Relaxed structures from a DFT study of these cases:
- W on Ga's site with added H near the interface of amorphous HfO2 on amorphous InGa3Zn2O8
- W on Ga's site near the interface of amorphous HfO2 on amorphous InGa3Zn2O8

They can include metastable forms and reference structures, such as a clean host or a free molecule. Learned potentials proposed many of the starting structures, and made any amorphous part.

A periodic cell (Ga29Hf40In10O160WZn20, charge +3), relaxed in r2SCAN:
260
Lattice="11 0 0 0 11 0 0 0 25.96" pbc="T T T"
Ga 0.924 4.84 0.188
O 0.664 1.296 0.321
Ga 1.867 9.316 0.497
O 4.329 10.95 0.641
O 4.576 5.719 0.709
O 0.638 7.975 0.797
Zn 4.81 1.853 0.943
O 10.321 5.799 0.947
O 3.499 8.422 0.887
In 9.78 2.401 1.045
O 7.736 9.922 1.341
Zn 7.319 0.809 1.728
O 1.883 5.461 1.692
O 7.236 5.827 1.71
Zn 7.131 7.919 1.754
In 9.826 9.782 1.817
O 1.061 10.311 1.882
Zn 5.769 4.524 2.031
Ga 1.435 1.247 2.072
O 3.193 1.973 2.135
O 6.247 2.559 2.124
Ga 4.559 9.713 2.053
Ga 0.552 6.728 2.275
O 9.098 7.739 2.296
O 9.383 0.821 2.441
O 0.642 2.983 2.352
In 3.515 6.713 2.412
O 8.938 3.659 2.513
Ga 8.96 5.534 2.493
Zn 2.683 3.786 2.661
O 5.278 8.009 2.823
O 5.812 10.989 2.979
O 1.748 7.797 3.181
O 4.311 4.825 3.338
O 3.392 10.096 3.432
Zn 4.096 0.952 3.618
Zn 7.597 2.813 3.568
O 10.639 5.728 3.555
Ga 1.563 9.618 3.656
Ga 0.245 4.009 3.867
O 1.196 0.664 4.005
O 10.33 9.569 4.012
O 8.231 5.954 4.282
In 10.101 0.741 4.443
In 9.055 7.88 4.428
Ga 6.759 10.551 4.467
O 1.978 4.199 4.557
Ga 5.48 7.762 4.663
O 7.111 8.784 4.702
O 3.541 6.822 4.828
O 8.043 0.855 4.937
O 10.295 2.865 4.964
O 6.687 3.424 5.096
Ga 3.569 4.961 5.111
O 3.732 1.772 5.26
Ga 7.25 5.078 5.511
O 1.706 9.336 5.555
O 5.909 6.3 5.675
O 5.904 0.123 6.011
In 1.961 0.982 5.952
Ga 2.797 7.976 6.024
Zn 5.139 2.702 6.072
O 4.606 8.596 6.338
O 9.759 7.781 6.404
O 10.782 0.232 6.501
Zn 10.993 9.259 6.45
Ga 7.471 1.017 6.742
Ga 10.584 3.162 6.73
O 4.18 4.344 6.781
O 10.71 4.954 7.092
Ga 4.746 10.282 7.114
O 1.196 2.459 7.246
O 7.999 5.093 7.255
Zn 5.703 7.16 7.337
Ga 9.377 6.299 7.37
O 9.17 2.2 7.532
O 3.041 10.876 7.454
O 6.351 2.243 7.582
O 2.131 7.296 7.613
O 8.25 10.658 7.818
Zn 1.092 5.681 8.076
Ga 9.918 0.469 8.162
O 7.217 7.613 8.377
O 0.4 9.654 8.503
In 7.833 3.447 8.643
Ga 4.552 4.429 8.624
O 5.65 10.342 8.721
O 4.639 6.361 8.803
Zn 2.025 2.384 8.891
Ga 7.356 9.374 8.926
Ga 2.169 10.138 8.914
O 10.219 6.672 9.051
Zn 5.502 1.36 9.224
O 3.94 2.784 9.234
Ga 3.036 7.179 9.276
O 2.196 5.556 9.646
Ga 10.556 8.455 9.603
O 6.2 4.474 9.655
O 3.398 8.942 9.661
O 2.099 0.578 10.002
O 9.941 0.84 9.969
O 7.247 1.86 10.021
O 8.953 9.152 10.077
In 6.373 6.603 10.18
O 8.902 4.045 10.46
O 1.252 2.915 10.598
Ga 9.571 5.764 10.596
O 6.404 8.875 10.662
O 0.968 8.012 10.777
Ga 4.768 9.845 10.759
O 4.898 0.684 11.003
Ga 8.39 0.832 11.018
Zn 0.561 0.91 11.078
Ga 1.672 4.6 11.2
O 8.211 6.773 11.189
In 3.334 2.009 11.323
Zn 6.848 3.333 11.364
O 0.012 5.353 11.652
Ga 8.009 8.65 11.74
O 3.344 4.08 11.808
O 5.045 6.641 11.799
O 8.221 10.472 12.241
In 9.802 3.284 12.31
O 4.162 9.337 12.435
O 0.347 9.983 12.396
O 7.985 2.019 12.511
Ga 4.608 5.088 12.607
W 0.944 8.298 12.626
O 10.672 1.467 12.682
O 6.015 3.946 12.939
O 2.037 6.678 12.925
O 2.522 1.117 13.008
Zn 5.518 8.085 13.13
O 10.463 7.542 13.231
O 0.945 3.759 13.356
O 7.429 8.089 13.39
Zn 9.822 10.831 13.383
O 9.324 4.708 13.707
Zn 3.353 10.467 13.685
Hf 0.242 5.56 13.864
Hf 6.979 1.181 14.189
O 1.879 8.765 14.237
Hf 1.183 1.952 14.254
O 4.332 5.373 14.449
Zn 8.196 6.857 14.621
Hf 3.155 7.049 14.807
O 8.531 0.099 14.875
O 5.17 2.041 14.869
O 4.88 8.068 14.984
Hf 5.801 4.021 15.114
O 0.369 0.146 15.185
O 10.31 2.506 15.205
O 7.607 2.739 15.233
O 5.946 10.674 15.242
O 1.645 5.752 15.33
O 7.27 5.37 15.575
O 10.13 5.947 15.619
O 3.035 10.716 15.553
O 2.305 2.614 15.711
Hf 9.136 4.129 15.793
Hf 9.723 0.892 16.211
O 7.931 7.958 16.218
Hf 1.343 9.662 16.329
Hf 4.548 0.767 16.387
Hf 6.169 8.951 16.415
O 2.586 7.806 16.636
O 10.927 8.144 16.724
O 0.055 4.043 17.092
O 5.432 4.097 17.063
Hf 0.706 6.284 17.082
Hf 1.906 3.174 17.522
O 10.334 10.43 17.513
O 5.452 7.375 17.601
O 6.064 1.315 17.661
O 8.443 4.398 17.65
O 4.84 9.956 17.686
Hf 6.833 5.79 17.799
Hf 9.128 8.562 17.789
O 9.394 1.87 17.932
O 7.527 9.859 17.89
O 3.562 1.94 17.975
O 2.28 5.104 18.015
O 2.188 10.131 17.998
Hf 3.635 8.231 18.449
O 0.999 1.691 18.557
O 8.24 6.948 18.712
Hf 5.386 2.953 18.821
Hf 10.019 3.707 18.892
O 10.749 5.838 18.87
O 1.651 7.655 19.05
Hf 6.576 0.124 19.317
Hf 10.217 0.488 19.296
Hf 2.778 0.517 19.435
O 6.083 4.918 19.409
O 10.134 8.534 19.583
O 3.842 6.614 19.726
O 7.026 2.213 19.834
O 4.752 1.008 20.031
Hf 1.811 5.764 19.951
O 0.858 3.911 20.118
O 3.419 9.54 20.096
O 8.85 4.597 20.222
O 8.485 10.906 20.18
O 0.865 10.846 20.292
O 4.262 3.504 20.424
O 9.932 2.176 20.471
Hf 9.483 6.547 20.454
Hf 0.937 8.833 20.614
O 6.249 9.821 20.944
O 2.448 1.699 21.126
Hf 4.781 5.395 21.17
O 0.422 6.815 21.291
O 8.115 7.729 21.345
Hf 7.708 3.322 21.372
Hf 0.64 2.397 21.523
O 2.688 5.602 21.752
Hf 4.466 9.08 21.867
Hf 8.187 9.671 21.851
Hf 4.301 2.07 22.021
O 6.673 4.936 21.98
O 5.376 7.221 22.035
O 10.342 9.495 21.982
O 2.357 8.446 22.121
O 9.166 5.685 22.434
O 4.285 0.001 22.51
O 6.309 2.171 22.517
O 4.304 4.012 22.894
O 8.775 2.837 23.001
Hf 7.298 6.694 22.953
O 0.538 3.559 23.096
Hf 1.693 6.781 23.101
O 0.494 0.983 23.186
O 7.298 8.723 23.519
O 8.753 10.792 23.53
Hf 10.755 10.197 23.793
Hf 9.685 4.44 23.931
O 3.231 1.744 24.017
O 0.381 8.22 23.974
O 4.34 8.941 24.003
Hf 7.17 2.189 24.43
O 3.164 6.367 24.401
O 0.372 5.805 24.522
O 5.865 5.965 24.459
Hf 3.973 10.878 24.539
Hf 1.32 2.205 24.638
O 6.115 0.312 24.68
O 8.572 6.487 24.713
Hf 4.198 4.48 24.793
O 1.955 10.284 24.911
O 8.1 3.889 25.145
Hf 7.557 9.981 25.173
Hf 4.701 7.462 25.33
O 5.478 2.999 25.4
Hf 10.249 7.364 25.406
O 10.743 3.485 25.507
O 2.386 3.829 25.47
O 9.676 9.413 25.539
Zn 7.241 5.466 25.808
O 8.251 1.217 25.892
O 6.349 8.383 25.954

A periodic cell (Ga29Hf40In10O160WZn20, net moment 1 μB), relaxed in r2SCAN:
260
Lattice="11 0 0 0 11 0 0 0 25.96" pbc="T T T"
O 6.306 8.383 0.004
Ga 0.858 4.855 0.202
O 0.626 1.331 0.354
Ga 1.815 9.344 0.54
O 4.517 5.739 0.717
O 4.269 10.983 0.65
O 0.581 8.001 0.787
O 3.455 8.453 0.907
Zn 4.764 1.885 0.982
O 10.262 5.824 0.956
In 9.732 2.435 1.086
O 7.679 9.967 1.333
Zn 7.277 0.858 1.727
O 1.829 5.492 1.692
O 7.176 5.858 1.706
Zn 7.075 7.964 1.796
In 9.77 9.821 1.841
O 1.017 10.346 1.914
Ga 1.391 1.279 2.113
O 6.22 2.599 2.133
Zn 5.726 4.556 2.093
Ga 4.491 9.758 2.087
O 3.145 2.012 2.154
Ga 0.506 6.766 2.276
O 9.041 7.782 2.312
O 0.579 3.023 2.374
O 9.334 0.862 2.468
O 8.883 3.708 2.543
Ga 8.892 5.588 2.522
In 3.466 6.743 2.467
Zn 2.627 3.819 2.697
O 5.225 8.057 2.853
O 5.752 0.035 2.973
O 1.704 7.848 3.16
O 4.247 4.859 3.362
O 3.325 10.154 3.463
Zn 7.562 2.83 3.631
O 10.584 5.786 3.564
Zn 4.051 0.996 3.681
Ga 1.489 9.655 3.724
Ga 0.165 4.056 3.888
O 1.165 0.739 4.039
O 10.306 9.625 3.99
O 8.158 6.032 4.272
In 10.075 0.788 4.506
In 9.061 7.923 4.484
Ga 6.731 10.615 4.454
O 1.899 4.245 4.565
Ga 5.456 7.841 4.707
O 7.1 8.852 4.673
O 3.47 6.841 4.849
O 8 0.946 4.922
O 10.23 2.954 5.028
O 6.617 3.527 5.102
O 3.691 1.976 5.229
Ga 3.49 4.988 5.163
Ga 7.222 5.162 5.551
O 1.614 9.297 5.591
O 5.884 6.393 5.718
O 5.85 0.188 5.97
In 1.914 1.236 5.981
Ga 2.745 7.979 6.075
Zn 5.093 2.834 6.163
O 4.562 8.636 6.335
O 10.809 0.321 6.54
O 9.705 7.88 6.464
Zn 10.98 9.312 6.64
Ga 7.439 1.046 6.755
Ga 10.455 3.353 6.806
O 4.091 4.451 6.85
Ga 4.722 10.321 7.106
O 1.104 2.666 7.287
O 10.481 5.11 7.302
O 7.895 5.187 7.297
O 3.027 0.012 7.381
Zn 5.653 7.181 7.42
O 6.314 2.259 7.584
O 9.101 2.277 7.57
Ga 9.109 6.593 7.637
O 2.042 7.345 7.656
O 8.298 10.7 7.778
Ga 9.907 0.583 8.203
Zn 0.958 5.793 8.161
O 7.361 7.613 8.317
O 0.352 9.817 8.639
O 5.761 10.354 8.621
In 7.712 3.547 8.655
Ga 4.256 4.556 8.768
Ga 2.173 10.27 8.847
O 4.567 6.541 8.891
Ga 7.403 9.399 8.901
Zn 1.845 2.477 8.981
Zn 5.507 1.363 9.2
O 3.827 2.747 9.194
O 10.209 6.931 9.222
Ga 2.875 7.291 9.365
O 3.481 9.091 9.422
O 2.345 5.364 9.525
O 6.044 4.528 9.637
O 2.061 0.673 10.01
O 9.868 0.962 10.044
Ga 10.654 8.717 10.007
O 7.184 1.954 10.069
In 6.36 6.567 10.209
O 8.851 9.333 10.186
O 8.87 4.156 10.461
O 0.959 2.988 10.641
O 1.428 7.878 10.564
O 6.323 8.77 10.627
Ga 9.601 5.864 10.668
Ga 4.711 9.734 10.714
O 4.939 0.536 10.916
Ga 8.277 0.825 11.036
Zn 0.493 0.536 11.082
In 3.446 1.891 11.236
Ga 1.756 4.564 11.202
O 8.188 6.829 11.247
Zn 7.105 3.419 11.454
O 3.467 3.97 11.644
O 0.101 5.371 11.624
O 0.103 9.657 11.747
O 5.043 6.62 11.832
Ga 7.909 8.728 11.78
In 10.159 3.117 11.983
O 3.903 9.099 12.304
O 7.706 10.599 12.303
O 8.263 2.068 12.494
W 1.481 8.22 12.495
Ga 4.571 5.056 12.56
O 10.954 1.288 12.803
O 6.122 4.096 12.871
O 2.852 0.986 13.001
O 2.345 6.437 13.037
Zn 5.514 7.99 13.136
O 1.32 3.754 13.245
O 10.886 7.505 13.179
O 7.449 8.107 13.457
Zn 10.427 10.397 13.452
O 9.761 4.28 13.711
Zn 3.473 10.273 13.729
Hf 0.37 5.573 13.8
Hf 7.415 0.793 14.1
Hf 1.494 1.978 14.075
O 2.14 8.622 14.358
O 4.391 5.231 14.455
O 5.71 2.039 14.675
Zn 8.358 6.899 14.654
O 8.978 10.699 14.739
Hf 3.246 6.882 14.907
Hf 5.921 4.034 14.956
O 4.93 8.009 14.983
O 0.623 10.955 15.087
O 8.423 2.171 15.319
O 7.524 5.138 15.317
O 6.119 10.636 15.268
O 1.684 5.586 15.423
O 2.914 2.417 15.519
O 10.134 5.999 15.485
O 0.175 2.437 15.615
O 3.365 10.587 15.615
Hf 9.332 4.032 15.754
Hf 9.943 0.897 16.093
Hf 4.589 1.079 16.112
Hf 1.521 9.525 16.235
O 7.828 7.753 16.326
Hf 6.145 8.92 16.482
O 2.626 7.655 16.731
O 10.969 8.144 16.716
O 5.58 4.009 16.953
Hf 1.822 3.091 17.145
O 10.993 4.21 17.108
Hf 0.711 6.273 17.092
O 5.398 7.218 17.543
O 10.242 10.431 17.478
O 5.936 1.248 17.605
O 8.475 4.396 17.579
Hf 6.876 5.749 17.787
Hf 9.146 8.539 17.761
O 7.564 9.823 17.838
O 9.492 1.888 17.865
O 3.525 2.017 17.907
O 2.242 10.114 17.942
O 5.012 9.724 18.039
O 2.216 4.894 18.053
O 1.049 1.788 18.446
Hf 3.659 8.146 18.506
Hf 5.321 2.937 18.765
O 8.228 6.931 18.755
Hf 10.011 3.714 18.894
O 10.738 5.849 18.904
O 1.632 7.593 19.06
Hf 10.067 0.461 19.24
Hf 6.411 10.995 19.233
Hf 2.69 0.58 19.322
O 6.054 4.895 19.365
O 10.122 8.534 19.555
O 3.813 6.533 19.73
O 6.934 2.171 19.774
Hf 1.758 5.687 19.948
O 4.642 0.977 19.991
O 8.366 10.857 20.131
O 8.793 4.583 20.206
O 3.244 9.496 20.152
O 0.777 10.874 20.175
O 0.694 3.941 20.281
O 9.851 2.136 20.44
O 4.255 3.486 20.427
Hf 9.458 6.545 20.462
Hf 0.958 8.85 20.574
O 6.157 9.8 20.96
O 2.363 1.705 21.104
Hf 4.734 5.365 21.19
Hf 7.627 3.285 21.307
O 0.393 6.84 21.293
O 8.078 7.737 21.348
Hf 0.54 2.341 21.535
O 2.635 5.595 21.762
Hf 8.114 9.677 21.833
Hf 4.376 9.085 21.887
O 10.296 9.533 21.948
Hf 4.22 2.051 21.997
O 6.636 4.928 21.962
O 5.311 7.217 22.028
O 2.282 8.463 22.185
O 9.127 5.703 22.435
O 4.215 0.004 22.52
O 6.238 2.158 22.491
O 4.247 4 22.901
Hf 7.241 6.7 22.947
O 8.709 2.836 22.951
O 0.462 3.522 23.12
Hf 1.621 6.78 23.099
O 0.437 0.964 23.214
O 7.23 8.725 23.513
O 8.684 10.791 23.516
Hf 10.682 10.181 23.777
Hf 9.631 4.426 23.902
O 3.158 1.743 24.018
O 0.287 8.211 23.962
O 4.29 8.952 24.023
Hf 7.104 2.199 24.41
O 3.11 6.382 24.402
O 0.306 5.806 24.525
O 5.802 5.974 24.456
Hf 3.907 10.887 24.559
O 6.059 0.319 24.679
Hf 1.259 2.213 24.656
O 8.5 6.513 24.709
Hf 4.141 4.494 24.799
O 1.901 10.282 24.932
O 8.018 3.917 25.085
Hf 7.495 9.983 25.172
O 5.416 3.002 25.393
Hf 10.178 7.371 25.416
Hf 4.642 7.469 25.359
O 10.666 3.504 25.522
O 2.323 3.846 25.468
O 9.605 9.422 25.534
Zn 7.183 5.482 25.811
O 8.202 1.262 25.878

A periodic cell (Ga29Hf40In10O160WZn20, net moment 1 μB), relaxed in r2SCAN:
260
Lattice="11 0 0 0 11 0 0 0 25.96" pbc="T T T"
Ga 0.869 4.881 0.213
O 0.638 1.366 0.376
Ga 1.832 9.358 0.538
O 4.533 5.761 0.699
O 4.298 10.996 0.653
O 0.63 7.987 0.773
O 3.477 8.469 0.905
Zn 4.77 1.901 0.983
O 10.27 5.839 0.972
In 9.732 2.469 1.105
O 7.687 9.986 1.333
O 1.838 5.519 1.707
O 7.202 5.883 1.694
Zn 7.294 0.874 1.754
Zn 7.096 7.984 1.792
In 9.777 9.844 1.85
O 1.01 10.352 1.904
Zn 5.765 4.564 2.037
Ga 1.399 1.302 2.124
Ga 4.529 9.77 2.093
O 3.153 2.034 2.156
O 6.218 2.605 2.151
Ga 0.497 6.785 2.293
O 9.073 7.811 2.317
O 0.606 3.065 2.411
In 3.482 6.78 2.428
O 9.352 0.877 2.465
Ga 8.892 5.582 2.542
O 8.848 3.708 2.567
Zn 2.628 3.844 2.692
O 5.279 8.073 2.841
O 5.775 0.039 3.001
O 1.688 7.864 3.19
O 4.288 4.85 3.3
O 3.334 10.178 3.439
O 10.57 5.796 3.586
Zn 4.081 1.019 3.668
Zn 7.511 2.857 3.68
Ga 1.501 9.686 3.707
Ga 0.215 4.093 3.939
O 1.169 0.747 4.026
O 10.301 9.652 4.029
O 8.114 6.067 4.274
In 10.068 0.809 4.501
In 9.062 7.936 4.489
Ga 6.717 10.602 4.501
O 1.943 4.378 4.616
O 3.579 6.903 4.727
Ga 5.49 7.787 4.712
O 7.102 8.838 4.736
O 7.973 0.983 4.906
O 10.269 2.943 5.028
Ga 3.647 5.04 5.074
O 3.706 2.004 5.215
O 6.629 3.565 5.204
Ga 7.3 5.197 5.641
O 1.661 9.36 5.588
O 5.834 6.303 5.778
O 5.851 0.174 6.032
In 1.958 1.182 5.971
Ga 2.754 7.978 5.979
Zn 5.053 2.863 6.214
O 4.553 8.633 6.327
O 9.765 7.853 6.453
O 10.843 0.366 6.554
Zn 10.986 9.336 6.569
Ga 7.42 1.12 6.733
Ga 10.486 3.264 6.816
O 3.826 4.474 6.898
O 10.89 5.019 7.138
Ga 4.728 10.283 7.166
O 1.238 2.725 7.268
Zn 1.816 4.975 7.312
O 8.188 5.185 7.298
O 3.047 0.023 7.426
O 2.087 7.053 7.411
Ga 9.665 6.358 7.501
Zn 5.467 7.164 7.45
O 6.29 2.291 7.621
O 9.109 2.276 7.602
O 8.29 10.706 7.676
Ga 9.893 0.552 8.2
O 7.002 7.673 8.468
O 0.318 9.739 8.601
In 7.707 3.57 8.678
Ga 7.422 9.415 8.741
O 5.734 10.311 8.733
Ga 2.137 10.193 8.82
Ga 4.253 4.488 8.915
Zn 1.874 2.291 8.989
O 4.467 6.454 8.958
O 10.091 6.901 9.244
Ga 2.688 7.119 9.189
Zn 5.481 1.304 9.265
O 3.859 2.645 9.253
O 3.414 8.946 9.311
O 2.347 5.152 9.375
O 6.053 4.526 9.691
Ga 10.556 8.647 9.935
O 2.074 0.556 10.041
O 9.842 0.884 10.039
O 7.146 1.921 10.084
O 8.731 9.297 10.116
In 6.253 6.628 10.242
O 8.835 4.105 10.507
O 1.359 7.73 10.483
O 0.89 2.843 10.62
Ga 9.537 5.827 10.668
Ga 4.538 9.643 10.698
O 4.894 0.413 11.026
Ga 8.257 0.824 11.036
Ga 1.658 4.471 10.996
Zn 0.478 0.511 11.077
O 6.079 8.718 11.159
In 3.432 1.822 11.312
O 8.122 6.802 11.262
Zn 7.042 3.434 11.461
O 3.336 3.93 11.642
O 0.083 5.293 11.591
O 0.075 9.557 11.69
Ga 7.906 8.686 11.774
O 4.977 6.547 11.926
In 10.127 3.083 12.037
O 3.187 9.138 12.095
W 1.486 8.161 12.373
O 8.033 10.541 12.366
O 8.167 2.051 12.524
Ga 4.435 4.987 12.598
O 10.869 1.195 12.805
O 5.991 4.015 12.884
O 2.33 6.466 12.997
O 2.804 0.919 13.054
O 10.951 7.443 13.126
Zn 5.788 7.746 13.182
Zn 10.007 10.408 13.202
O 1.212 3.648 13.295
O 7.66 8.087 13.53
O 9.683 4.311 13.706
Hf 0.386 5.495 13.776
Zn 3.362 10.167 13.758
Hf 1.415 1.862 14.133
Hf 7.389 0.849 14.171
O 2.013 8.62 14.367
O 4.345 5.258 14.492
O 5.67 2.045 14.727
Zn 8.491 6.867 14.723
O 8.937 10.702 14.822
Hf 3.219 6.953 14.893
O 4.91 8.098 14.852
Hf 5.883 4.053 14.972
O 0.643 0.054 15.202
O 7.494 5.137 15.335
O 6.098 10.645 15.278
O 8.365 2.174 15.364
O 1.689 5.599 15.392
O 2.848 2.366 15.541
O 10.161 5.968 15.486
O 0.043 2.49 15.585
O 3.361 10.531 15.634
Hf 9.336 4.008 15.765
Hf 9.929 0.883 16.13
Hf 4.555 1.051 16.134
Hf 1.459 9.543 16.261
O 7.81 7.712 16.369
Hf 6.151 8.929 16.475
O 2.613 7.666 16.724
O 10.935 8.126 16.727
O 5.562 4.026 16.966
O 0.006 4.211 17.129
Hf 0.718 6.266 17.081
Hf 1.823 3.096 17.167
O 5.364 7.228 17.469
O 10.274 10.42 17.514
O 5.926 1.257 17.609
O 8.485 4.415 17.581
Hf 6.884 5.77 17.753
Hf 9.139 8.538 17.788
O 7.563 9.836 17.815
O 9.478 1.887 17.897
O 3.523 2.028 17.924
O 2.229 4.908 18.05
O 5.022 9.732 18.032
O 2.249 10.11 17.957
O 1.039 1.786 18.447
Hf 3.652 8.169 18.493
Hf 5.33 2.956 18.766
O 8.216 6.938 18.779
Hf 10.017 3.719 18.907
O 10.743 5.863 18.904
O 1.636 7.609 19.062
Hf 6.416 0.014 19.233
Hf 10.081 0.47 19.265
Hf 2.697 0.581 19.338
O 6.055 4.925 19.349
O 10.123 8.537 19.572
O 3.825 6.562 19.72
O 6.942 2.187 19.777
Hf 1.766 5.704 19.946
O 4.651 0.986 19.998
O 8.37 10.862 20.125
O 8.8 4.588 20.21
O 3.257 9.513 20.156
O 0.794 10.883 20.194
O 0.704 3.953 20.279
O 4.266 3.503 20.427
O 9.863 2.145 20.465
Hf 9.465 6.551 20.467
Hf 0.965 8.858 20.583
O 6.166 9.815 20.962
O 2.373 1.725 21.108
Hf 4.752 5.388 21.173
Hf 7.638 3.295 21.318
O 0.403 6.849 21.297
O 8.094 7.753 21.354
Hf 0.554 2.364 21.551
O 2.65 5.613 21.753
Hf 8.123 9.691 21.839
Hf 4.387 9.104 21.887
Hf 4.233 2.072 22
O 6.648 4.945 21.954
O 5.323 7.235 22.026
O 10.305 9.554 21.951
O 2.292 8.476 22.186
O 9.137 5.709 22.432
O 4.221 0.025 22.523
O 6.249 2.174 22.497
O 4.261 4.02 22.898
Hf 7.254 6.715 22.945
O 8.718 2.855 22.966
O 0.476 3.546 23.133
Hf 1.633 6.791 23.099
O 0.447 0.987 23.228
O 7.242 8.741 23.514
O 8.698 10.807 23.52
Hf 10.694 10.198 23.781
Hf 9.642 4.449 23.916
O 3.171 1.768 24.028
O 0.3 8.228 23.962
O 4.298 8.975 24.022
Hf 7.118 2.218 24.421
O 5.821 5.99 24.447
O 3.127 6.398 24.393
O 0.319 5.824 24.532
Hf 3.922 10.91 24.563
O 6.072 0.337 24.673
Hf 1.271 2.235 24.672
O 8.527 6.524 24.7
Hf 4.151 4.511 24.794
O 1.913 10.31 24.938
O 8.034 3.934 25.102
Hf 7.508 10.005 25.176
Hf 4.665 7.489 25.345
O 5.43 3.026 25.402
Hf 10.197 7.393 25.425
O 10.676 3.526 25.537
O 2.334 3.871 25.477
O 9.623 9.438 25.539
Zn 7.205 5.513 25.802
O 8.21 1.279 25.886
O 6.329 8.396 25.951
